Relaxed structures: Fm-3m HfO2(110) on F-43m InAs(110)

4 cells of HfO2(110) on 3 of InAs(110), with [1-10] along [1-1-2]; the film is strained by +4.7% and +4.7% in the plane and −3.7% along its normal. The learned potential PET-MAD placed the film on the substrate, for up to three pairs of terminations. DFT then relaxed up to 6 Å on each side of the interface, with the rest of the substrate held and the rest of the film rigid, and the same atoms of each slab alone.

The interface (33 As, 44 Hf, 33 In and 88 O atoms), relaxed in r2SCAN+rVV10:
198
Lattice="4.3047 6.0877 0 -8.6093 6.0877 0 0 0 56" pbc="T T F"
As -2.147 1.722 7.066
As -6.452 7.81 7.066
As -2.147 7.81 7.066
In 0.003 0.433 7.799
In -4.302 6.521 7.799
In 0.003 6.521 7.799
In -2.143 3.034 9.378
In -6.447 9.122 9.378
In -2.143 9.122 9.378
As -4.296 4.554 9.5
As 0.009 4.554 9.5
As -4.296 10.642 9.5
As -2.148 1.553 11.593
As -6.453 7.641 11.593
As -2.148 7.641 11.593
In 0.003 0.021 11.652
In -4.301 6.109 11.652
In 0.003 6.109 11.652
In -2.152 3.044 13.77
In 2.152 3.044 13.77
As -4.305 4.566 13.77
As 0 4.566 13.77
In -2.152 9.132 13.77
As -4.305 10.653 13.77
In 0 0 15.922
As -2.152 1.522 15.922
In -4.305 6.088 15.922
In 0 6.088 15.922
As -6.457 7.61 15.922
As -2.152 7.61 15.922
In -2.152 3.044 18.074
In 2.152 3.044 18.074
As -4.305 4.566 18.074
As 0 4.566 18.074
In -2.152 9.132 18.074
As -4.305 10.653 18.074
In 0 0 20.227
As -2.152 1.522 20.227
In -4.305 6.088 20.227
In 0 6.088 20.227
As -6.457 7.61 20.227
As -2.152 7.61 20.227
In -2.152 3.044 22.379
In 2.152 3.044 22.379
As -4.305 4.566 22.379
As 0 4.566 22.379
In -2.152 9.132 22.379
As -4.305 10.653 22.379
In -4.316 6.102 24.489
In -0.028 6.097 24.479
As -2.173 7.629 24.521
As 2.136 7.58 24.534
In -8.583 6.101 24.568
As -6.431 7.667 24.59
As -0.053 4.414 26.475
As -4.336 4.466 26.587
In 2.244 3.177 26.736
In -2.249 9.104 26.71
In -2.203 2.932 26.752
As -4.255 10.823 26.849
In -4.249 6.386 28.288
In -0.189 6.042 28.464
In 0.008 0.426 28.928
As 1.915 7.548 28.94
As -2.147 7.759 28.94
As -6.327 7.821 28.956
O -0.368 4.572 29.9
O -8.253 6.134 31.042
O -3.169 3.861 31.346
O -5.597 5.479 31.385
Hf -1.152 4.539 31.605
Hf -5.191 7.725 31.555
Hf 1.238 7.873 31.631
O -5.189 9.816 31.575
O -0.513 6.727 31.677
Hf -3.171 10.443 31.701
O -3.178 8.265 31.75
O -1.112 2.445 31.853
O -6.78 8.236 32.739
Hf 0.046 1.136 32.831
Hf -4.285 4.726 32.849
O 2.182 6.458 32.894
O 0.238 4.269 33.114
Hf 2.313 4.309 33.24
O -2.283 5.5 33.233
O -4.57 6.779 33.231
Hf -1.693 7.559 33.164
O -1.864 9.826 33.183
O 0.281 8.524 33.356
O -3.983 11.269 33.405
O -0.493 1.625 34.756
O -5.207 9.485 34.764
O -4.762 4.863 34.918
O -0.588 6.637 34.914
O -2.8 8.12 34.938
Hf -0.658 4.545 34.993
O 1.544 5.15 35.043
Hf 1.533 7.474 34.981
Hf -2.636 10.588 35.003
O -2.334 3.36 35.147
O -6.757 6.477 35.131
Hf -4.934 7.453 35.083
Hf 0.382 1.335 36.683
O 0.4 3.605 36.683
Hf -3.922 4.378 36.683
Hf 2.535 4.378 36.683
O -1.789 5.152 36.684
O -3.904 6.649 36.683
O 2.553 6.649 36.683
Hf -1.77 7.422 36.683
O -6.093 8.196 36.684
O 0.364 8.196 36.684
O -1.752 9.693 36.683
O -3.941 11.24 36.684
O -0.712 2.108 38.398
O -2.828 3.605 38.398
Hf -0.694 4.378 38.398
O -5.017 5.152 38.398
O 1.44 5.152 38.398
O -7.133 6.649 38.398
O -0.676 6.649 38.398
Hf -4.999 7.422 38.398
Hf 1.458 7.422 38.398
O -2.865 8.196 38.398
O -4.98 9.693 38.398
Hf -2.846 10.466 38.398
Hf 0.382 1.335 40.113
O 0.4 3.605 40.113
Hf -3.922 4.378 40.113
Hf 2.535 4.378 40.113
O -1.789 5.152 40.114
O -3.904 6.649 40.113
O 2.553 6.649 40.113
Hf -1.77 7.422 40.113
O -6.093 8.196 40.114
O 0.364 8.196 40.114
O -1.752 9.693 40.113
O -3.941 11.24 40.114
O -0.712 2.108 41.828
O -2.828 3.605 41.828
Hf -0.694 4.378 41.828
O -5.017 5.152 41.828
O 1.44 5.152 41.828
O -7.133 6.649 41.828
O -0.676 6.649 41.828
Hf -4.999 7.422 41.828
Hf 1.458 7.422 41.828
O -2.865 8.196 41.828
O -4.98 9.693 41.828
Hf -2.846 10.466 41.828
Hf 0.382 1.335 43.543
O 0.4 3.605 43.543
Hf -3.922 4.378 43.543
Hf 2.535 4.378 43.543
O -1.789 5.152 43.543
O -3.904 6.649 43.543
O 2.553 6.649 43.543
Hf -1.77 7.422 43.543
O -6.093 8.196 43.543
O 0.364 8.196 43.543
O -1.752 9.693 43.543
O -3.941 11.24 43.543
Hf -0.686 4.322 45.133
Hf -4.99 7.366 45.133
Hf 1.467 7.366 45.133
Hf -2.838 10.41 45.133
O -2.504 3.355 45.169
O -6.809 6.398 45.169
O -0.352 6.398 45.169
O -4.656 9.442 45.169
O -0.37 1.916 45.378
O -4.675 4.96 45.378
O 1.782 4.96 45.378
O -2.522 8.003 45.378
O -0.113 3.998 47.083
O -4.417 7.042 47.083
O 2.04 7.042 47.083
O -2.265 10.085 47.083
O -2.356 5.559 47.228
O -6.661 8.603 47.228
O -0.204 8.603 47.228
O -4.509 11.646 47.228
Hf -0.002 1.614 47.439
Hf -4.306 4.658 47.439
Hf 2.151 4.658 47.439
Hf -2.154 7.702 47.439
Hf -1.148 4.704 48.603
Hf -5.453 7.748 48.603
Hf 1.004 7.748 48.603
Hf -3.3 10.791 48.603
O -1.102 2.419 48.896
O -3.094 3.798 48.928
O -5.407 5.463 48.896
O 1.05 5.463 48.896
O -7.399 6.842 48.928
O -0.942 6.842 48.928
O -3.254 8.507 48.896
O -5.247 9.886 48.928

The strained slab of Fm-3m HfO2(110) alone (44 Hf and 88 O atoms), relaxed in r2SCAN+rVV10:
132
Lattice="4.3047 6.0877 0 -8.6093 6.0877 0 0 0 30.72" pbc="T T F"
O -0.477 2.11 6.634
O -2.599 3.389 6.568
O -4.958 4.907 6.635
O -6.871 6.485 6.56
O 1.29 5.428 6.791
O -1.213 6.243 6.805
O -3.196 8.217 6.788
O -4.791 10.313 6.82
Hf -4.809 6.94 6.945
Hf 1.965 7.373 6.946
Hf -0.622 4.304 7.013
Hf -2.764 10.393 7.012
Hf 0.735 1.286 8.132
Hf -3.781 4.035 8.133
Hf 2.573 4.486 8.321
Hf -1.881 7.312 8.318
O 0.671 7.923 8.342
O -5.757 7.984 8.341
O 0.715 3.482 8.433
O -1.543 9.396 8.423
O -3.72 6.225 8.488
O 3.005 6.58 8.484
O -1.687 4.557 8.647
O -3.329 11.324 8.647
O -3.551 3.653 10.146
O -0.96 6.743 10.137
O -7.434 7.291 10.147
O -5.174 9.915 10.136
O 1.277 5.366 10.196
O -3.137 8.258 10.198
Hf -0.573 4.466 10.34
Hf -5.138 7.377 10.31
Hf 1.435 7.546 10.312
Hf -2.906 10.301 10.343
O -1.175 2.475 10.435
O -5.529 5.442 10.442
Hf 0.395 1.311 11.97
O 0.413 3.581 11.97
Hf -3.91 4.354 11.97
Hf 2.547 4.354 11.97
O -1.776 5.128 11.97
O -3.892 6.625 11.97
O 2.565 6.625 11.97
Hf -1.758 7.398 11.97
O -6.081 8.172 11.97
O 0.376 8.172 11.97
O -1.739 9.669 11.97
O -3.928 11.216 11.97
O -0.7 2.085 13.685
O -2.816 3.581 13.685
Hf -0.681 4.354 13.685
O -5.005 5.128 13.685
O 1.452 5.129 13.685
O -7.12 6.625 13.685
O -0.663 6.625 13.685
Hf -4.986 7.398 13.685
Hf 1.471 7.398 13.685
O -2.852 8.172 13.685
O -4.968 9.669 13.685
Hf -2.834 10.442 13.685
Hf 0.395 1.311 15.4
O 0.413 3.581 15.4
Hf -3.91 4.354 15.4
Hf 2.547 4.354 15.4
O -1.776 5.128 15.4
O -3.892 6.625 15.4
O 2.565 6.625 15.4
Hf -1.758 7.398 15.4
O -6.081 8.172 15.4
O 0.376 8.172 15.4
O -1.739 9.669 15.4
O -3.928 11.216 15.4
O -0.7 2.085 17.115
O -2.816 3.581 17.115
Hf -0.681 4.354 17.115
O -5.005 5.128 17.115
O 1.452 5.129 17.115
O -7.12 6.625 17.115
O -0.663 6.625 17.115
Hf -4.986 7.398 17.115
Hf 1.471 7.398 17.115
O -2.852 8.172 17.115
O -4.968 9.669 17.115
Hf -2.834 10.442 17.115
Hf 0.395 1.311 18.83
O 0.413 3.581 18.83
Hf -3.91 4.354 18.83
Hf 2.547 4.354 18.83
O -1.776 5.128 18.83
O -3.892 6.625 18.83
O 2.565 6.625 18.83
Hf -1.758 7.398 18.83
O -6.081 8.172 18.83
O 0.376 8.172 18.83
O -1.739 9.669 18.83
O -3.928 11.216 18.83
Hf -0.673 4.298 20.42
Hf -4.978 7.342 20.42
Hf 1.479 7.342 20.42
Hf -2.825 10.386 20.42
O -2.491 3.331 20.456
O -6.796 6.374 20.456
O -0.339 6.375 20.456
O -4.644 9.418 20.456
O -0.357 1.892 20.665
O -4.662 4.936 20.665
O 1.795 4.936 20.665
O -2.51 7.98 20.665
O -0.1 3.974 22.369
O -4.405 7.018 22.369
O 2.052 7.018 22.369
O -2.252 10.062 22.369
O -2.344 5.535 22.514
O -6.648 8.579 22.514
O -0.191 8.579 22.514
O -4.496 11.623 22.514
Hf 0.011 1.59 22.726
Hf -4.293 4.634 22.726
Hf 2.163 4.634 22.726
Hf -2.141 7.678 22.726
Hf -1.135 4.68 23.89
Hf -5.44 7.724 23.89
Hf 1.017 7.724 23.89
Hf -3.288 10.768 23.89
O -1.089 2.395 24.183
O -3.082 3.774 24.215
O -5.394 5.439 24.183
O 1.063 5.439 24.183
O -7.386 6.818 24.215
O -0.929 6.818 24.215
O -3.242 8.483 24.183
O -5.234 9.862 24.215
